Relaxed surfaces of MnRu3 (Pmmn)

Miller indices refer to the conventional cell with roughly a = 5.4 Å, b = 4.3 Å, c = 4.7 Å. A slab's termination, or an adsorbate's site, needn't be the most stable one. Unless it was free, the lattice is the bulk crystal's, which may come from another functional.

A (010) slab (12 Mn and 36 Ru atoms), relaxed in r2SCAN:
48
Lattice="5.3576 0 0 0 9.3407 0 0 0 25.1382" pbc="T T F"
Mn 2.679 3.073 7.155
Mn 2.679 7.743 7.155
Ru 1.325 0.738 7.284
Ru 4.033 0.738 7.284
Ru 0 3.073 7.302
Ru 1.325 5.408 7.284
Ru 4.033 5.408 7.284
Ru 0 7.743 7.302
Ru 1.365 3.913 9.335
Ru 3.993 3.913 9.335
Ru 1.365 8.584 9.335
Ru 3.993 8.584 9.335
Mn 0 1.58 9.367
Ru 2.679 1.586 9.355
Mn 0 6.251 9.367
Ru 2.679 6.257 9.355
Ru 1.334 0.755 11.495
Ru 4.023 0.755 11.495
Ru 0 3.102 11.499
Mn 2.679 3.096 11.51
Ru 1.334 5.425 11.495
Ru 4.023 5.425 11.495
Ru 0 7.772 11.499
Mn 2.679 7.766 11.51
Mn 0 1.574 13.628
Ru 2.679 1.569 13.639
Ru 1.344 3.915 13.644
Ru 4.013 3.915 13.644
Mn 0 6.245 13.628
Ru 2.679 6.239 13.639
Ru 1.344 8.586 13.644
Ru 4.013 8.586 13.644
Ru 1.314 0.757 15.803
Ru 4.044 0.757 15.803
Ru 0 3.084 15.783
Mn 2.679 3.09 15.771
Ru 1.314 5.427 15.803
Ru 4.044 5.427 15.803
Ru 0 7.754 15.783
Mn 2.679 7.76 15.771
Ru 2.679 1.598 17.836
Ru 2.679 6.268 17.836
Ru 1.354 3.933 17.854
Ru 4.004 3.933 17.854
Ru 1.354 8.603 17.854
Ru 4.004 8.603 17.854
Mn 0 1.597 17.983
Mn 0 6.268 17.983

A (001) slab (8 Mn and 24 Ru atoms), relaxed in r2SCAN:
32
Lattice="4.2873 0 0 0 5.3576 0 0 0 31.5787" pbc="T T F"
Ru 2.144 1.394 7.317
Ru 2.144 3.964 7.317
Mn 0 0 7.974
Ru 0 2.679 8.032
Ru 2.144 0 9.513
Mn 2.144 2.679 9.581
Ru 0 1.342 10.37
Ru 0 4.015 10.37
Ru 2.144 1.323 11.882
Ru 2.144 4.035 11.882
Mn 0 0 12.702
Ru 0 2.679 12.68
Ru 2.144 0 14.22
Mn 2.144 2.679 14.217
Ru 0 1.346 15.026
Ru 0 4.012 15.026
Ru 2.144 1.333 16.552
Ru 2.144 4.024 16.552
Mn 0 0 17.362
Ru 0 2.679 17.359
Ru 2.144 0 18.899
Mn 2.144 2.679 18.877
Ru 0 1.356 19.697
Ru 0 4.002 19.697
Ru 2.144 1.337 21.209
Ru 2.144 4.021 21.209
Mn 0 0 21.997
Ru 0 2.679 22.066
Ru 2.144 0 23.547
Mn 2.144 2.679 23.605
Ru 0 1.285 24.262
Ru 0 4.073 24.262

A (201) slab (12 Mn and 36 Ru atoms, net moment 4 μB), relaxed in r2SCAN:
48
Lattice="4.2873 0 0 0 10.7681 0 0 0 26.8073" pbc="T T F"
Mn 0 1.291 7.19
Ru 0 3.961 7.324
Ru 0 6.751 7.341
Ru 0 9.334 7.349
Ru 2.144 2.729 7.921
Mn 2.144 5.404 7.937
Ru 2.144 8.079 7.998
Ru 2.144 10.738 7.983
Ru 0 5.254 9.498
Ru 0 10.713 9.547
Ru 0 2.626 9.562
Mn 0 8.018 9.573
Ru 2.144 9.407 10.25
Mn 2.144 1.307 10.299
Ru 2.144 3.994 10.276
Ru 2.144 6.69 10.316
Ru 0 1.266 11.876
Mn 0 3.973 11.868
Ru 0 6.654 11.879
Ru 0 9.361 11.859
Ru 2.144 2.643 12.613
Ru 2.144 5.334 12.612
Mn 2.144 8.026 12.614
Ru 2.144 10.726 12.633
Ru 0 2.61 14.195
Ru 0 5.302 14.194
Ru 0 7.986 14.174
Mn 0 10.687 14.193
Ru 2.144 1.29 14.928
Mn 2.144 3.971 14.939
Ru 2.144 6.678 14.931
Ru 2.144 9.352 14.948
Ru 0 1.254 16.491
Ru 0 3.95 16.531
Mn 0 6.637 16.508
Ru 0 9.306 16.558
Ru 2.144 5.319 17.245
Mn 2.144 10.694 17.235
Ru 2.144 2.69 17.309
Ru 2.144 7.999 17.26
Ru 0 7.975 18.824
Ru 0 10.633 18.809
Mn 0 2.54 18.87
Ru 0 5.215 18.886
Ru 2.144 1.193 19.466
Ru 2.144 3.983 19.483
Ru 2.144 9.378 19.458
Mn 2.144 6.653 19.617

A (211) slab (24 Mn and 72 Ru atoms), relaxed in r2SCAN:
96
Lattice="10.1107 0 0 -2.839 10.3871 0 0 0 24.9972" pbc="T T F"
Mn 6.964 3.28 7.132
Mn 0.489 8.474 7.132
Ru 2.521 0.742 7.285
Ru 7.519 0.66 7.296
Ru 1.847 3.241 7.343
Ru 1.044 5.854 7.296
Ru 6.157 5.935 7.285
Ru 5.483 8.434 7.343
Mn -0.046 1.411 7.526
Mn 3.59 6.605 7.526
Ru 5.037 1.41 7.613
Ru -0.663 4.043 7.611
Ru 4.411 4.013 7.614
Ru -1.438 6.603 7.613
Ru -2.064 9.207 7.614
Ru 2.973 9.236 7.611
Ru 2.534 4.881 9.206
Ru 6.17 10.074 9.206
Mn 3.194 2.277 9.327
Ru 8.283 2.278 9.262
Ru 7.576 4.875 9.26
Ru 1.808 7.472 9.262
Mn 6.83 7.471 9.327
Ru 1.101 10.069 9.26
Ru 1.43 0.43 9.608
Mn 6.487 0.416 9.598
Ru 0.713 3.013 9.613
Ru 5.736 3.035 9.552
Mn 0.012 5.61 9.598
Ru 5.066 5.623 9.608
Ru -0.739 8.228 9.552
Ru 4.349 8.207 9.613
Ru 4.669 1.296 11.294
Mn 9.706 1.296 11.3
Ru 3.96 3.893 11.297
Ru 8.995 3.902 11.291
Mn 3.231 6.489 11.3
Ru 8.305 6.489 11.294
Ru 2.521 9.095 11.291
Ru 7.596 9.087 11.297
Ru 1.428 4.612 11.645
Ru 5.064 9.805 11.645
Ru 2.13 2.031 11.668
Ru 7.187 2.03 11.667
Mn 6.456 4.623 11.658
Ru 0.712 7.223 11.667
Ru 5.765 7.225 11.668
Mn -0.019 9.816 11.658
Mn 6.096 0.299 13.339
Ru 0.311 2.89 13.329
Ru 5.364 2.892 13.33
Mn -0.379 5.492 13.339
Ru -1.11 8.086 13.33
Ru 3.947 8.084 13.329
Ru 1.012 0.31 13.352
Ru 4.648 5.503 13.352
Ru 3.556 1.02 13.707
Ru 8.591 1.028 13.7
Mn 2.846 3.626 13.697
Ru 7.882 3.626 13.704
Ru 2.116 6.222 13.7
Ru 7.192 6.213 13.707
Ru 1.407 8.819 13.704
Mn 6.481 8.82 13.697
Ru 1.728 1.908 15.384
Ru 6.816 1.887 15.446
Ru 1.011 4.492 15.39
Mn 6.064 4.505 15.399
Ru 0.341 7.08 15.446
Ru 5.364 7.102 15.384
Mn -0.411 9.699 15.399
Ru 4.647 9.685 15.39
Ru 4.976 0.046 15.737
Ru 4.268 2.643 15.735
Mn 9.357 2.644 15.67
Ru 8.612 5.24 15.737
Mn 2.883 7.838 15.67
Ru 7.904 7.837 15.735
Ru 10.017 0.041 15.791
Ru 3.542 5.234 15.791
Ru 3.103 0.879 17.387
Ru 8.14 0.909 17.383
Ru 7.514 3.512 17.384
Ru 1.665 6.102 17.383
Ru 6.739 6.072 17.387
Ru 1.039 8.705 17.384
Mn 2.486 3.51 17.471
Mn 6.122 8.704 17.471
Ru 0.594 1.681 17.654
Ru -0.08 4.18 17.712
Ru 5.032 4.261 17.701
Ru 4.23 6.874 17.654
Ru 3.556 9.373 17.712
Ru -1.443 9.455 17.701
Mn 5.588 1.641 17.865
Mn -0.887 6.835 17.865
